Relaxed surfaces of ZnAl2 (P-3m1)

Miller indices refer to the conventional cell with roughly a = 2.8 Å, c = 13.9 Å. A slab's termination, or an adsorbate's site, needn't be the most stable one. Unless it was free, the lattice is the bulk crystal's, which may come from another functional.

A (0001) slab (4 Al and 2 Zn atoms), relaxed in RPBE:
6
Lattice="2.8679 0 0 -1.434 2.4837 0 0 0 25.5935" pbc="T T F"
Zn 0 1.656 6.895
Al 0 0 9.246
Al 1.434 0.828 11.625
Al 0 1.656 13.968
Al 0 0 16.347
Zn 1.434 0.828 18.699

A (0001) slab with Cl added as an adsorbate (12 Al, 1 Cl and 6 Zn atoms), relaxed in RPBE with the first 12 atoms held:
19
Lattice="0 4.9674 0 -4.3019 2.4837 0 0 0 25.5935" pbc="T T F"
Zn -2.868 1.656 5.645
Zn 0 1.656 5.645
Zn -1.434 4.14 5.645
Al 0 0 7.996
Al -1.434 2.484 7.996
Al -2.868 4.967 7.996
Al -1.434 0.828 10.375
Al -2.868 3.312 10.375
Al 0 3.312 10.375
Al -2.868 1.656 12.718
Al 0 1.656 12.718
Al -1.434 4.14 12.718
Al -1.434 2.508 15.098
Al -2.847 4.955 15.098
Al -0.021 4.955 15.098
Zn -1.434 0.941 17.448
Zn -2.966 3.255 17.448
Zn -4.204 5.739 17.448
Cl -1.434 4.14 19.363

A (0001) slab with Cl added as an adsorbate (12 Al, 1 Cl and 6 Zn atoms), relaxed in RPBE with the first 12 atoms held:
19
Lattice="0 4.9674 0 -4.3019 2.4837 0 0 0 25.5935" pbc="T T F"
Zn -2.868 1.656 5.645
Zn 0 1.656 5.645
Zn -1.434 4.14 5.645
Al 0 0 7.996
Al -1.434 2.484 7.996
Al -2.868 4.967 7.996
Al -1.434 0.828 10.375
Al -2.868 3.312 10.375
Al 0 3.312 10.375
Al -2.868 1.656 12.718
Al 0 1.656 12.718
Al -1.434 4.14 12.718
Al -1.431 2.483 15.061
Al -2.866 4.965 15.061
Al -4.289 2.476 15.187
Zn -1.468 0.847 17.429
Zn -2.766 3.354 17.473
Zn -4.288 5.686 17.473
Cl -4.161 2.403 19.425

A (0001) slab with Cl added as an adsorbate (12 Al, 1 Cl and 6 Zn atoms), relaxed in RPBE with the first 12 atoms held:
19
Lattice="0 4.9674 0 -4.3019 2.4837 0 0 0 25.5935" pbc="T T F"
Zn -2.868 1.656 5.645
Zn 0 1.656 5.645
Zn -1.434 4.14 5.645
Al 0 0 7.996
Al -1.434 2.484 7.996
Al -2.868 4.967 7.996
Al -1.434 0.828 10.375
Al -2.868 3.312 10.375
Al 0 3.312 10.375
Al -2.868 1.656 12.718
Al 0 1.656 12.718
Al -1.434 4.14 12.718
Al -4.289 2.491 15.104
Al -1.447 2.491 15.104
Al -2.868 4.952 15.104
Zn -1.434 0.828 17.383
Zn 0 3.312 17.383
Zn -2.868 3.312 17.582
Cl -2.868 3.312 19.809
